Relaxed structures: P63/mmc Lu(0001) on Fm-3m Au(111)

9 cells of Lu(0001) on 13 of Au(111), with [2-1-10] along [3-41]; the film is strained by −0.2% and −0.2% in the plane and +0.1% along its normal. The learned potential PET-MAD placed the film on the substrate, for up to three pairs of terminations. DFT then relaxed up to 6 Å on each side of the interface, with the rest of the substrate held and the rest of the film rigid, and the same atoms of each slab alone.

The interface (Au65Lu45), relaxed in r2SCAN+rVV10:
110
Lattice="-2.9074 10.0714 0 -7.2684 -7.5535 0 0 0 35.84" pbc="T T F"
Au -7.267 -5.878 6.524
Au -5.813 -3.36 6.524
Au -7.267 -0.842 6.524
Au -4.359 -0.842 6.524
Au -1.452 -0.842 6.524
Au -8.721 1.676 6.524
Au -5.813 1.676 6.524
Au -2.906 1.676 6.524
Au -7.267 4.194 6.524
Au -4.359 4.194 6.524
Au -1.452 4.194 6.524
Au -5.813 6.711 6.524
Au -2.906 6.711 6.524
Au -5.814 -5.04 8.952
Au -7.268 -2.522 8.952
Au -4.361 -2.522 8.952
Au -8.722 -0.004 8.952
Au -5.814 -0.004 8.952
Au -2.907 -0.004 8.952
Au -7.268 2.514 8.952
Au -4.361 2.514 8.952
Au -1.454 2.514 8.952
Au -5.814 5.032 8.952
Au -2.907 5.032 8.952
Au -4.361 7.549 8.952
Au -2.907 10.067 8.952
Au -7.268 -4.196 11.323
Au -4.361 -4.196 11.323
Au -8.722 -1.679 11.323
Au -5.815 -1.679 11.323
Au -2.907 -1.679 11.323
Au -7.268 0.839 11.323
Au -4.361 0.839 11.323
Au -1.454 0.839 11.323
Au -8.722 3.357 11.323
Au -5.815 3.357 11.323
Au -2.907 3.357 11.323
Au -4.361 5.875 11.323
Au -2.907 8.393 11.323
Au -1.466 -0.734 13.598
Au -5.87 6.618 13.607
Au -2.773 6.69 13.607
Au -4.369 -0.851 13.687
Au -8.686 1.705 13.68
Au -4.319 4.166 13.688
Au -7.25 -5.853 13.764
Au -5.817 -3.371 13.759
Au -7.208 -0.829 13.783
Au -5.787 1.679 13.803
Au -2.914 1.699 13.789
Au -7.264 4.154 13.78
Au -1.417 4.176 13.758
Au -4.356 7.568 15.68
Au -4.179 -3.256 16.227
Au -0.746 0.231 16.229
Au -2.345 5.583 16.228
Au -6.043 -5.325 16.343
Au -6.89 -2.554 16.343
Au -3.439 -0.551 16.31
Au -8.948 0.755 16.307
Au -1.599 2.886 16.347
Au -5.06 4.879 16.295
Au -6.194 0.077 16.356
Au -4.231 2.173 16.362
Au -7.028 2.823 16.364
Lu -4.909 -1.653 18.437
Lu -9.161 2.575 18.438
Lu -3.372 4.16 18.442
Lu -4.36 7.581 18.38
Lu -8.18 -0.868 18.454
Lu -2.416 0.924 18.456
Lu -6.843 5.024 18.454
Lu -7.266 -4.189 18.643
Lu -5.808 1.688 18.681
Lu -2.91 -1.121 21.25
Lu -5.317 -3.631 21.33
Lu -6.307 -0.301 21.329
Lu -0.486 1.377 21.323
Lu -3.858 2.24 21.336
Lu -7.286 3.089 21.335
Lu -1.469 4.761 21.331
Lu -4.848 5.593 21.254
Lu -2.426 8.109 21.255
Lu -7.262 -4.194 24.01
Lu -4.839 -1.676 24.01
Lu -8.231 -0.837 24.01
Lu -2.416 0.842 24.01
Lu -5.808 1.681 24.01
Lu -9.2 2.52 24.01
Lu -3.386 4.199 24.01
Lu -6.778 5.038 24.01
Lu -4.355 7.556 24.01
Lu -5.326 -3.634 26.725
Lu -2.903 -1.117 26.725
Lu -6.295 -0.277 26.725
Lu -0.48 1.401 26.725
Lu -3.872 2.24 26.725
Lu -7.264 3.08 26.725
Lu -1.449 4.758 26.725
Lu -4.841 5.598 26.725
Lu -2.418 8.115 26.725
Lu -7.27 -4.205 29.35
Lu -4.848 -1.687 29.35
Lu -8.239 -0.848 29.35
Lu -2.425 0.83 29.35
Lu -5.817 1.67 29.35
Lu -9.209 2.509 29.35
Lu -3.394 4.188 29.35
Lu -6.786 5.027 29.35
Lu -4.363 7.545 29.35

The strained slab of P63/mmc Lu(0001) alone (Lu45), relaxed in r2SCAN+rVV10:
45
Lattice="-2.9074 10.0714 0 -7.2684 -7.5535 0 0 0 24" pbc="T T F"
Lu -7.247 -4.177 6.553
Lu -4.824 -1.659 6.553
Lu -8.216 -0.82 6.553
Lu -2.401 0.859 6.553
Lu -5.793 1.698 6.553
Lu -9.185 2.537 6.553
Lu -3.37 4.216 6.553
Lu -6.762 5.055 6.553
Lu -4.339 7.573 6.553
Lu -5.311 -3.626 9.259
Lu -2.888 -1.108 9.259
Lu -6.28 -0.269 9.259
Lu -0.465 1.41 9.259
Lu -3.857 2.249 9.259
Lu -7.249 3.088 9.259
Lu -1.434 4.767 9.259
Lu -4.826 5.606 9.259
Lu -2.403 8.124 9.259
Lu -7.25 -4.193 12.005
Lu -4.827 -1.676 12.005
Lu -8.219 -0.836 12.005
Lu -2.405 0.842 12.005
Lu -5.797 1.682 12.005
Lu -9.189 2.521 12.005
Lu -3.374 4.199 12.005
Lu -6.766 5.039 12.005
Lu -4.343 7.557 12.005
Lu -5.314 -3.634 14.72
Lu -2.891 -1.116 14.72
Lu -6.283 -0.277 14.72
Lu -0.468 1.402 14.72
Lu -3.86 2.241 14.72
Lu -7.252 3.081 14.72
Lu -1.437 4.759 14.72
Lu -4.829 5.598 14.72
Lu -2.406 8.116 14.72
Lu -7.259 -4.204 17.346
Lu -4.836 -1.687 17.346
Lu -8.228 -0.847 17.346
Lu -2.413 0.831 17.346
Lu -5.805 1.671 17.346
Lu -9.197 2.51 17.346
Lu -3.382 4.188 17.346
Lu -6.774 5.028 17.346
Lu -4.351 7.546 17.346
